Relaxed structures from a DFT study of interstitial H near the interface of SiO2 on Si(001) under 1.5% biaxial compression

They can include metastable forms and reference structures, such as a clean host or a free molecule. Learned potentials proposed many of the starting structures, and made any amorphous part.

A periodic cell (H13O138Si266, charge +1), relaxed in HSE06:
417
Lattice="10.7253 10.7253 0 -10.7253 10.7253 0 0.5164 0.1638 30.357" pbc="T T T"
O -7.939 8.057 0.162
O 2.786 8.056 0.162
O -2.527 2.661 0.256
O -2.528 13.385 0.256
Si 1.637 6.973 0.613
Si -6.823 9.17 0.628
Si 3.898 9.17 0.629
Si -6.358 14.76 0.616
Si 4.366 14.76 0.615
Si 1.639 17.698 0.612
Si 1.276 1.277 0.722
Si 1.274 12.004 0.722
Si -1.413 3.723 0.831
Si -3.383 7.244 0.8
Si -1.715 8.953 0.779
Si -3.572 12.236 0.79
Si 7.153 12.238 0.789
Si -1.413 14.446 0.83
Si -3.382 17.968 0.801
Si -1.713 19.678 0.78
Si 2.793 5.308 1.858
Si 2.796 16.034 1.859
Si -2.51 5.426 2.008
Si -5.223 8.078 1.98
Si 0.102 8.073 1.999
Si 5.5 8.076 1.978
Si -7.918 10.759 1.977
Si 2.8 10.756 1.981
Si -2.511 16.148 2.008
Si 0.106 18.799 1.998
Si -2.534 10.668 2.145
Si 8.195 10.671 2.143
Si -5.126 13.436 2.074
Si 5.601 13.439 2.074
Si 0.056 2.579 2.202
Si 0.053 13.302 2.204
Si -6.56 6.643 3.289
Si 4.162 6.643 3.29
Si 1.484 4.022 3.356
Si -3.837 4.09 3.43
Si -1.143 6.683 3.422
Si -9.262 9.419 3.365
Si 1.449 9.422 3.371
Si 6.745 9.411 3.45
Si -6.555 12.084 3.364
Si 4.168 12.086 3.356
Si 1.485 14.745 3.353
Si -3.834 14.807 3.43
Si -1.137 17.403 3.417
Si -3.983 9.413 3.456
Si -1.226 11.968 3.562
Si 9.503 11.97 3.562
Si -7.898 8.021 4.677
Si -2.562 8.037 4.744
Si 2.812 8.015 4.673
Si -7.904 13.417 4.747
Si 2.824 13.414 4.743
Si -2.558 18.759 4.736
Si -2.546 2.696 4.808
Si 0.176 5.344 4.788
Si -5.238 5.382 4.767
Si -5.272 10.763 4.818
Si 5.453 10.763 4.806
Si -2.552 13.41 4.813
Si -5.246 16.093 4.759
Si 0.18 16.067 4.788
Si -10.545 10.68 4.85
Si 0.158 10.671 4.864
Si -3.894 6.716 6.145
Si 1.505 6.711 6.129
Si -6.607 9.366 6.122
Si 4.107 9.373 6.102
Si -6.57 14.752 6.141
Si 4.158 14.755 6.13
Si -3.88 17.415 6.127
Si 1.52 17.429 6.121
Si -1.198 20.058 6.144
Si -1.18 4.012 6.162
Si -1.234 9.348 6.172
Si -9.232 12.077 6.161
Si -3.909 12.09 6.176
Si 1.488 12.075 6.15
Si 6.812 12.097 6.158
Si -1.173 14.725 6.154
Si 0.141 2.673 7.544
Si -2.543 5.359 7.504
Si 2.822 5.371 7.523
Si 0.13 8.014 7.512
Si 5.434 8.008 7.469
Si -5.244 8.06 7.514
Si -7.919 10.712 7.519
Si -2.558 10.729 7.528
Si 2.786 10.694 7.511
Si 8.226 10.765 7.473
Si -5.241 13.425 7.535
Si 0.145 13.388 7.545
Si 5.505 13.445 7.527
Si -2.538 16.061 7.503
Si 2.837 16.096 7.524
Si 0.156 18.736 7.509
Si 7.023 9.189 8.678
Si 4.115 12.099 8.82
Si 1.486 4.019 8.897
Si -1.199 6.679 8.886
Si 4.151 6.7 8.93
Si -3.916 9.405 8.896
Si 1.438 9.375 8.894
Si -6.584 12.071 8.875
Si -1.218 12.061 8.919
Si 9.517 12.067 8.935
Si -3.877 14.745 8.902
Si 1.502 14.732 8.887
Si 6.847 14.769 8.907
Si -1.145 17.352 8.862
Si 4.162 17.442 8.913
Si 1.46 20.1 8.89
H 6.372 10.025 9.868
Si -2.562 8.028 10.219
Si -2.484 18.675 10.229
Si 0.137 5.341 10.264
Si 2.782 8.053 10.279
Si 0.119 10.711 10.285
Si -5.257 10.765 10.263
Si -7.895 13.407 10.269
Si -2.559 13.406 10.303
Si 2.831 13.408 10.286
Si 8.162 13.423 10.301
Si 0.169 16.038 10.274
Si -5.21 16.081 10.278
Si 5.514 16.103 10.284
Si 2.801 18.781 10.284
Si 0.137 21.434 10.28
Si 5.252 10.982 10.478
Si -3.864 6.716 11.649
Si 1.475 6.661 11.65
Si -6.597 9.442 11.637
Si -1.256 9.352 11.61
Si 9.477 9.362 11.6
Si -9.231 12.061 11.631
Si 1.481 12.058 11.634
Si -3.87 17.426 11.639
Si 1.482 17.396 11.645
Si -1.192 4.028 11.667
Si 4.062 9.416 11.701
Si -3.956 12.101 11.673
Si -6.547 14.742 11.653
Si -1.194 14.746 11.662
Si 4.18 14.761 11.659
Si 6.782 12.183 11.752
Si -5.228 8.099 12.949
Si 0.166 2.664 12.996
Si -2.533 5.373 13.047
Si 2.869 5.358 13.033
Si 0.056 7.967 12.961
Si 5.51 8.098 12.952
Si -2.642 10.672 12.951
Si 8.076 10.665 12.952
Si 0.161 13.392 13.003
Si -2.531 16.092 13.045
Si 2.864 16.095 13.041
Si 0.056 18.694 12.959
Si -7.918 10.761 13.066
Si 2.767 10.776 13.11
Si -5.255 13.455 13.125
Si 5.452 13.51 13.18
Si -1.28 12.015 14.222
Si 9.447 12.016 14.216
Si 4.227 6.78 14.349
Si 1.387 9.293 14.282
Si 1.408 20.027 14.255
Si 1.54 3.982 14.381
Si -3.949 9.377 14.414
Si 6.774 9.379 14.423
Si 1.539 14.71 14.383
Si 4.227 17.513 14.357
Si -1.222 6.695 14.469
Si -6.6 12.103 14.52
Si 4.118 12.112 14.542
Si -3.87 14.827 14.479
Si 6.864 14.859 14.512
Si -1.224 17.421 14.465
Si 10.725 10.591 15.548
Si -0.01 10.597 15.565
Si 0.204 5.32 15.727
Si 2.781 8.063 15.661
Si -2.493 13.36 15.682
Si 8.236 13.362 15.682
Si 0.202 16.049 15.728
Si 2.776 18.794 15.661
Si -5.028 5.706 15.84
Si 5.699 5.685 15.818
Si -2.597 8.065 15.818
Si 8.128 8.06 15.82
Si -5.246 10.732 15.839
Si 5.478 10.735 15.847
Si 2.996 2.908 15.924
Si 2.989 13.645 15.938
O 1.059 0.885 16.264
O 1.059 11.615 16.272
Si -0.784 3.612 16.932
Si -0.793 14.344 16.931
Si 4.166 4.552 17.031
Si 1.761 6.48 17.03
Si 4.166 15.286 17.041
Si 1.759 17.211 17.031
Si -6.814 9.503 17.078
Si 3.912 9.498 17.081
Si -1.462 9.611 17.091
Si 9.269 9.611 17.082
Si -3.6 11.867 17.097
Si 7.131 11.871 17.097
Si 0.799 1.99 17.423
O 2.317 2.574 17.436
Si 0.791 12.723 17.427
O 2.307 13.312 17.446
Si -3.916 7.043 17.479
Si 6.803 7.028 17.468
O 2.969 5.531 17.574
O -2.523 10.746 17.61
O 8.213 10.75 17.6
O 2.967 16.264 17.579
H -7.737 10.447 17.759
H 2.984 10.44 17.758
H -1.206 4.007 18.282
O 1.088 7.143 18.346
O -5.79 14.7 18.334
H -1.21 14.743 18.28
O 4.931 14.698 18.342
O 1.085 17.869 18.348
O -0.894 8.871 18.431
O -4.108 12.681 18.409
O 6.621 12.683 18.408
O -0.891 19.599 18.426
Si -5.47 8.422 18.609
Si 5.257 8.413 18.607
O 0.253 1.219 18.731
O 0.244 11.951 18.734
O -3.266 4.376 19.134
O -1.27 6.318 19.15
Si -0.236 7.57 19.143
Si -4.526 14.076 19.101
Si 6.201 14.077 19.102
O -3.267 15.098 19.139
O -1.275 17.049 19.149
Si -0.239 18.298 19.143
Si -2.842 5.934 19.353
Si -2.845 16.657 19.352
O -4.872 9.699 19.468
O 5.858 9.69 19.463
O -6.078 7.399 19.746
O 4.649 7.393 19.746
Si -0.015 1.245 20.322
Si -0.018 11.972 20.326
O 0.209 7.996 20.632
O -5 13.808 20.6
O 5.733 13.807 20.603
O 0.207 18.724 20.631
O -1.592 11.908 20.733
O 9.135 11.905 20.728
O 0.601 2.618 20.86
O -3.096 6.248 20.936
Si 5.511 10.26 20.947
O -10.037 10.638 20.921
O 0.685 10.637 20.918
O 0.604 13.341 20.865
O -3.101 16.977 20.934
Si -5.218 10.262 20.953
O -6.224 11.518 20.982
O 4.506 11.518 20.973
O 3.16 2.998 21.278
O 3.165 13.722 21.276
Si -6.269 7.534 21.357
Si 4.456 7.533 21.356
Si -6.125 13.057 21.472
Si 4.605 13.055 21.47
Si 0.051 9.298 21.571
O -3.85 10.757 21.625
O 6.878 10.754 21.619
Si 0.054 20.025 21.574
O 2.943 7.136 21.73
O 2.944 17.861 21.731
Si 1.674 3.307 21.835
O 1.435 4.918 21.763
O -5.929 9.061 21.771
O 4.796 9.062 21.765
O -1.54 9.522 21.785
O 9.188 9.524 21.789
Si 1.68 14.03 21.837
O 1.438 15.641 21.764
Si -2.285 10.954 21.856
Si 8.442 10.955 21.853
O -5.296 6.559 22.185
O 5.428 6.561 22.189
Si -3.795 6.018 22.386
Si -3.795 16.745 22.386
Si 2.246 6.002 22.638
Si 2.248 16.726 22.639
O -3.812 4.464 22.848
O -3.812 15.191 22.845
O 0.777 9.079 22.981
O -5.607 13.202 22.998
O 5.121 13.197 22.998
O 0.781 19.803 22.982
O 1.41 2.686 23.299
O -2.076 11.577 23.323
O 8.646 11.582 23.319
O 1.421 13.408 23.301
O 3.389 5.163 23.411
O 3.392 15.888 23.412
O -3.097 6.859 23.581
O -3.095 17.585 23.58
O 1.33 6.666 23.778
Si -4.597 14.162 23.826
Si 6.128 14.16 23.827
O 1.332 17.389 23.779
H 1.853 3.052 24.068
H 1.862 13.777 24.069
Si 0.657 8.061 24.22
Si 0.658 18.784 24.221
O -0.871 7.755 24.552
O -0.869 18.481 24.552
O -3.589 13.233 24.664
O 7.136 13.233 24.667
Si -2.742 11.867 24.756
Si 7.985 11.867 24.756
Si 3.855 5.016 24.939
Si -2.273 7.114 24.947
O -5.435 15.02 24.912
O 5.289 15.016 24.913
Si 3.856 15.74 24.94
Si -2.272 17.84 24.947
O -3.689 10.622 25.204
O 7.039 10.621 25.205
O 1.357 8.71 25.496
O 1.357 19.434 25.497
O 2.717 4.073 25.609
O 3.963 6.451 25.648
O 2.716 14.798 25.609
O 3.965 17.175 25.65
O -2.08 5.713 25.749
O -2.079 16.439 25.749
O -1.539 12.078 25.808
O 9.19 12.078 25.806
O -2.969 8.178 25.947
O 7.757 8.178 25.947
O -5.457 8.736 26.059
O 5.268 8.736 26.059
Si -3.985 9.399 26.224
Si 6.74 9.399 26.224
H -7.881 10.562 26.334
H 2.844 10.563 26.333
O 0.737 2.603 26.479
O 0.735 13.328 26.48
Si 4.403 7.546 26.75
Si -6.322 7.546 26.751
Si -8.636 9.382 26.762
Si 2.088 9.383 26.761
Si -0.76 2.172 26.946
Si 2.013 3.473 26.927
Si -0.761 12.898 26.947
Si 2.012 14.198 26.927
Si -1.888 5.131 27.245
Si -1.888 15.858 27.247
O -1.558 3.546 27.261
O -1.558 14.272 27.262
O -7.633 8.25 27.373
O 3.092 8.252 27.372
O -3.86 9.992 27.733
O 6.863 9.991 27.735
O -7.654 13.241 27.676
O 3.07 13.241 27.676
O -5.522 14.817 27.733
O 5.203 14.817 27.733
O 1.633 4.693 27.905
O -5.475 6.76 27.89
O 5.248 6.76 27.89
O 0.995 9.821 27.866
O 1.632 15.417 27.905
O 0.996 20.545 27.867
O -0.674 5.949 27.967
O -0.675 16.675 27.969
O -3.242 5.361 28.082
O -5.376 12.129 28.055
O 5.349 12.129 28.054
O -3.243 16.088 28.083
O -0.621 11.907 28.223
O 10.105 11.906 28.221
Si -6.207 13.476 28.338
Si 4.518 13.476 28.337
Si -4.809 16.112 28.416
Si 5.917 16.111 28.415
Si -4.626 10.911 28.816
Si 6.098 10.912 28.817
Si 0.576 5.441 28.862
Si 0.077 10.617 28.916
Si 10.802 10.617 28.917
Si 0.576 16.166 28.863
O 1.358 6.624 29.629
O -0.996 9.587 29.562
O 9.729 9.587 29.563
O -5.69 10.001 29.627
O 5.033 10.005 29.631
O 1.359 17.349 29.629
H -3.141 7.161 29.727
H -3.141 17.888 29.728
O -3.592 11.584 29.847
O 7.132 11.584 29.848
O 0.004 4.384 29.931
O -6.346 13.759 29.927
O 4.38 13.758 29.927
O 0.004 15.109 29.932
O -5.021 15.996 30.028
O 5.705 15.996 30.027
H 2.327 2.415 30.128
H 2.328 13.142 30.132
O -9.794 11.089 30.202
O 0.933 11.089 30.2

A periodic cell (H13O138Si266, net moment 1 μB), relaxed in HSE06:
417
Lattice="10.7253 10.7253 0 -10.7253 10.7253 0 0.5164 0.1638 30.357" pbc="T T T"
O -7.931 8.048 0.156
O 2.787 8.051 0.159
O -2.525 2.656 0.257
O -2.519 13.374 0.25
Si 1.64 6.968 0.615
Si -6.815 9.161 0.625
Si 3.901 9.164 0.633
Si -6.358 14.752 0.617
Si 4.372 14.756 0.621
Si 1.646 17.692 0.614
Si 1.279 1.275 0.721
Si 1.28 11.997 0.729
Si -1.412 3.718 0.835
Si -3.378 7.239 0.805
Si -1.71 8.947 0.785
Si -3.565 12.224 0.785
Si 7.156 12.233 0.795
Si -1.407 14.436 0.829
Si -3.379 17.963 0.801
Si -1.71 19.672 0.781
Si 2.795 5.303 1.859
Si 2.8 16.029 1.864
Si -2.508 5.42 2.014
Si -5.219 8.071 1.985
Si 0.107 8.067 2.004
Si 5.504 8.07 1.98
Si 2.805 10.749 1.987
Si -7.907 10.755 1.966
Si -2.504 16.14 2.002
Si 0.111 18.793 1.995
Si -2.527 10.664 2.149
Si 8.197 10.664 2.145
Si -5.122 13.419 2.062
Si 5.603 13.433 2.08
Si 0.057 2.573 2.203
Si 0.058 13.297 2.208
Si -6.555 6.637 3.296
Si 4.166 6.634 3.289
Si 1.486 4.016 3.357
Si -3.833 4.082 3.437
Si -1.14 6.678 3.426
Si -9.248 9.415 3.352
Si 1.455 9.414 3.378
Si -6.551 12.078 3.361
Si 4.173 12.078 3.365
Si 1.49 14.739 3.36
Si -3.828 14.786 3.412
Si -1.134 17.398 3.414
Si -3.978 9.408 3.459
Si 6.749 9.403 3.453
Si -1.218 11.962 3.568
Si 9.507 11.963 3.564
Si -7.897 8.016 4.677
Si -2.557 8.033 4.75
Si 2.822 8.011 4.679
Si -7.901 13.411 4.746
Si -5.236 16.069 4.737
Si -2.553 18.75 4.736
Si -2.546 2.685 4.814
Si 0.179 5.339 4.793
Si -5.236 5.374 4.775
Si -10.53 10.666 4.836
Si -5.27 10.759 4.819
Si 5.459 10.754 4.814
Si -2.548 13.406 4.813
Si 2.829 13.408 4.752
Si 0.182 16.063 4.79
Si 0.168 10.667 4.872
Si 1.51 6.707 6.131
Si -6.607 9.363 6.123
Si 4.118 9.362 6.114
Si -6.566 14.749 6.135
Si 4.163 14.745 6.142
Si -3.883 17.391 6.105
Si 1.52 17.429 6.124
Si -1.186 20.058 6.133
Si -1.18 4.005 6.164
Si -3.891 6.711 6.15
Si -1.228 9.344 6.177
Si -9.233 12.071 6.155
Si -3.907 12.088 6.177
Si 1.499 12.067 6.163
Si 6.818 12.086 6.17
Si -1.173 14.722 6.158
Si 5.465 7.982 7.442
Si 0.14 2.665 7.545
Si -2.542 5.352 7.51
Si 2.83 5.37 7.524
Si 0.138 8.013 7.517
Si -5.244 8.056 7.515
Si -7.92 10.71 7.519
Si -2.555 10.728 7.53
Si 2.807 10.696 7.525
Si 8.24 10.74 7.457
Si -5.24 13.425 7.534
Si 0.149 13.388 7.546
Si 5.501 13.426 7.54
Si -2.537 16.065 7.502
Si 2.834 16.092 7.526
Si 0.149 18.732 7.509
Si 7.049 9.156 8.626
Si 1.486 4.018 8.892
Si -1.197 6.678 8.887
Si 4.16 6.711 8.918
Si -3.915 9.403 8.896
Si 1.447 9.376 8.897
Si -6.585 12.071 8.873
Si -1.216 12.061 8.92
Si 4.101 12.113 8.859
Si 9.506 12.06 8.926
Si -3.876 14.748 8.899
Si 1.489 14.743 8.893
Si 6.845 14.76 8.91
Si -1.16 17.365 8.873
Si 4.16 17.439 8.914
Si 1.456 20.098 8.887
H 6.221 10.069 9.68
Si -2.562 8.026 10.22
Si -2.502 18.69 10.216
Si 0.141 5.341 10.266
Si 2.797 8.06 10.282
Si 0.122 10.711 10.286
Si -5.259 10.766 10.261
Si -7.898 13.409 10.268
Si -2.559 13.409 10.301
Si 2.815 13.423 10.284
Si 8.159 13.414 10.305
Si 0.157 16.049 10.268
Si -5.21 16.089 10.274
Si 5.511 16.099 10.285
Si 2.798 18.782 10.282
Si 0.128 21.434 10.276
Si 5.221 11.024 10.534
Si -3.868 6.714 11.648
Si 1.481 6.669 11.645
Si -6.6 9.443 11.635
Si -1.255 9.354 11.609
Si 9.463 9.365 11.595
Si -9.239 12.061 11.626
Si 1.482 12.061 11.636
Si -6.547 14.748 11.648
Si -3.874 17.439 11.635
Si 1.477 17.397 11.643
Si -1.197 4.028 11.664
Si 4.053 9.438 11.712
Si -3.956 12.103 11.67
Si -1.197 14.752 11.661
Si 4.175 14.758 11.66
Si 6.771 12.19 11.761
Si -5.231 8.1 12.948
Si 5.499 8.104 12.946
Si -2.644 10.674 12.949
Si 0.161 2.666 12.994
Si -2.538 5.372 13.047
Si 2.868 5.363 13.031
Si 0.057 7.969 12.961
Si 8.074 10.675 12.95
Si 0.156 13.393 13
Si -2.539 16.099 13.038
Si 2.863 16.1 13.037
Si 0.049 18.701 12.95
Si -7.924 10.764 13.062
Si 2.755 10.772 13.118
Si -5.259 13.459 13.12
Si 5.456 13.515 13.182
Si -1.285 12.019 14.222
Si 9.442 12.022 14.219
Si 4.222 6.788 14.349
Si 1.371 9.301 14.293
Si 1.4 20.031 14.251
Si 1.537 3.985 14.377
Si -3.952 9.38 14.412
Si 6.768 9.384 14.415
Si 1.536 14.714 14.376
Si 4.222 17.519 14.358
Si -1.226 6.697 14.466
Si -6.605 12.107 14.516
Si 4.113 12.116 14.537
Si -3.874 14.832 14.475
Si 6.853 14.869 14.519
Si -1.229 17.426 14.458
Si 10.72 10.596 15.547
Si -0.024 10.601 15.574
Si 0.201 5.323 15.725
Si 2.773 8.068 15.662
Si -2.5 13.364 15.681
Si 8.23 13.37 15.684
Si 0.199 16.053 15.72
Si 2.769 18.801 15.659
Si -5.031 5.717 15.844
Si 5.692 5.688 15.816
Si -2.597 8.07 15.816
Si 8.122 8.066 15.813
Si -5.252 10.736 15.836
Si 5.473 10.739 15.844
Si 2.993 2.913 15.921
Si 2.987 13.649 15.932
O 1.06 0.878 16.273
O 1.051 11.616 16.277
Si -0.786 3.614 16.93
Si -0.797 14.35 16.925
Si 4.16 4.558 17.03
Si 1.757 6.485 17.027
Si 4.16 15.293 17.037
Si 1.754 17.215 17.024
Si -6.818 9.507 17.078
Si 3.908 9.501 17.08
Si -1.474 9.62 17.097
Si 9.263 9.614 17.077
Si -3.609 11.872 17.096
Si 7.126 11.874 17.093
Si 0.798 1.993 17.42
O 2.315 2.577 17.435
Si 0.788 12.731 17.424
O 2.303 13.319 17.444
Si 6.8 7.031 17.462
Si -3.92 7.054 17.478
O 2.962 5.535 17.578
O -2.54 10.748 17.622
O 8.209 10.755 17.602
O 2.961 16.27 17.581
H 2.983 10.439 17.768
H -7.735 10.45 17.768
H -1.196 4.01 18.285
O 1.081 7.148 18.344
O -5.799 14.708 18.338
O 4.922 14.7 18.34
H -1.215 14.752 18.274
O 1.078 17.871 18.344
O -0.905 8.876 18.438
O -4.119 12.687 18.409
O 6.614 12.683 18.41
O -0.898 19.605 18.425
Si -5.471 8.428 18.608
Si 5.256 8.414 18.602
O 0.255 1.23 18.736
O 0.244 11.965 18.738
O -3.272 4.379 19.127
O -1.274 6.319 19.149
Si -0.243 7.572 19.139
Si -4.535 14.081 19.1
Si 6.195 14.08 19.095
O -3.274 15.101 19.146
Si -0.244 18.302 19.137
O -1.28 17.053 19.153
Si -2.848 5.937 19.344
Si -2.852 16.662 19.348
O -4.878 9.705 19.474
O 5.86 9.689 19.464
O 4.653 7.394 19.748
O -6.075 7.404 19.751
Si -0.02 1.25 20.323
Si -0.022 11.975 20.326
O 0.203 7.995 20.631
O -5.009 13.811 20.601
O 5.729 13.815 20.6
O 0.206 18.727 20.626
O -1.597 11.91 20.732
O 9.13 11.906 20.727
O 0.59 2.621 20.873
O -3.1 6.246 20.931
Si 5.509 10.262 20.943
O -10.042 10.643 20.924
O 0.678 10.637 20.917
O 0.597 13.341 20.88
O -3.106 16.982 20.934
Si -5.222 10.267 20.957
O -6.232 11.52 20.99
O 4.507 11.522 20.968
O 3.152 2.998 21.284
O 3.162 13.721 21.279
Si -6.266 7.538 21.359
Si 4.458 7.537 21.356
Si -6.131 13.06 21.473
Si 4.605 13.058 21.465
Si 0.044 9.298 21.567
O -3.856 10.764 21.63
O 6.874 10.754 21.622
Si 0.05 20.026 21.569
O 2.945 7.136 21.729
O 2.947 17.862 21.735
Si 1.667 3.31 21.843
O 1.43 4.922 21.769
O -5.929 9.065 21.778
O 4.789 9.068 21.765
O -1.548 9.524 21.783
O 9.184 9.523 21.787
Si 1.678 14.03 21.843
O 1.438 15.642 21.768
Si -2.289 10.957 21.854
Si 8.438 10.954 21.851
O -5.293 6.565 22.193
O 5.429 6.573 22.2
Si -3.791 6.018 22.382
Si -3.794 16.75 22.386
Si 2.248 6.004 22.639
Si 2.25 16.727 22.641
O -3.811 4.465 22.847
O -3.815 15.195 22.847
O 0.77 9.081 22.978
O -5.612 13.206 23
O 5.122 13.198 22.994
O 0.777 19.803 22.978
O 1.406 2.693 23.309
O -2.074 11.579 23.321
O 8.646 11.578 23.319
O 1.424 13.413 23.31
O 3.391 5.162 23.411
O 3.393 15.889 23.415
O -3.082 6.856 23.573
O -3.085 17.583 23.58
O 1.339 6.672 23.782
Si -4.6 14.164 23.826
Si 6.129 14.159 23.824
O 1.332 17.391 23.781
H 1.85 3.063 24.076
H 1.87 13.783 24.076
Si 0.662 8.066 24.22
Si 0.662 18.788 24.22
O -0.862 7.754 24.563
O -0.864 18.486 24.562
O -3.591 13.232 24.661
O 7.137 13.23 24.664
Si -2.743 11.865 24.754
Si 7.986 11.864 24.755
Si 3.855 5.017 24.939
Si -2.267 7.11 24.945
O -5.436 15.019 24.915
O 5.291 15.014 24.912
Si 3.857 15.736 24.942
Si -2.267 17.84 24.95
O -3.69 10.618 25.195
O 7.041 10.619 25.207
O 1.368 8.725 25.487
O 1.371 19.441 25.489
O 2.714 4.077 25.609
O 3.964 6.453 25.645
O 2.719 14.788 25.605
O -2.078 5.708 25.746
O 3.963 17.168 25.656
O -1.542 12.077 25.809
O 9.192 12.076 25.802
O -2.071 16.439 25.751
O -2.97 8.174 25.939
O 7.757 8.176 25.949
O -5.457 8.73 26.056
O 5.269 8.735 26.062
Si -3.985 9.395 26.217
Si 6.741 9.398 26.228
H -7.874 10.564 26.344
H 2.854 10.566 26.348
O 0.739 2.6 26.479
O 0.739 13.318 26.478
Si -6.32 7.541 26.753
Si 4.404 7.544 26.751
Si -8.632 9.382 26.764
Si 2.093 9.385 26.764
Si -0.758 2.169 26.946
Si 2.016 3.469 26.928
Si -0.759 12.893 26.948
Si 2.014 14.191 26.926
Si -1.884 5.128 27.244
Si -1.883 15.855 27.249
O -1.557 3.542 27.257
O -1.552 14.27 27.259
O -7.631 8.248 27.373
O 3.092 8.247 27.371
O -3.854 9.989 27.723
O 6.865 9.99 27.737
O -7.647 13.234 27.664
O 3.074 13.24 27.677
O -5.517 14.81 27.729
O 5.207 14.814 27.732
O 1.638 4.684 27.912
O -5.471 6.757 27.891
O 5.249 6.753 27.886
O 0.993 9.817 27.863
O 1.631 15.416 27.894
O 0.993 20.54 27.861
O -0.667 5.944 27.96
O -0.673 16.672 27.974
O -3.239 5.359 28.079
O -5.371 12.122 28.057
O 5.35 12.125 28.054
O -3.242 16.083 28.078
O -0.621 11.9 28.221
O 10.105 11.901 28.218
Si -6.203 13.47 28.336
Si 4.522 13.474 28.341
Si -4.807 16.105 28.415
Si 5.921 16.108 28.419
Si -4.618 10.902 28.814
Si 6.098 10.909 28.822
Si 0.578 5.437 28.866
Si 0.079 10.613 28.92
Si 10.803 10.612 28.917
Si 0.581 16.159 28.865
O 1.359 6.621 29.628
O -0.991 9.582 29.566
O 9.73 9.583 29.561
O -5.678 9.985 29.62
O 5.032 10.001 29.631
O 1.369 17.338 29.629
H -3.136 7.158 29.731
H -3.139 17.885 29.727
O -3.576 11.57 29.837
O 7.133 11.584 29.849
O -0.002 4.382 29.93
O -6.35 13.757 29.922
O 4.385 13.757 29.928
O 0.012 15.093 29.926
O -5.02 15.989 30.025
O 5.711 15.991 30.028
H 2.322 2.414 30.123
H 2.338 13.135 30.14
O -9.788 11.086 30.195
O 0.941 11.089 30.196
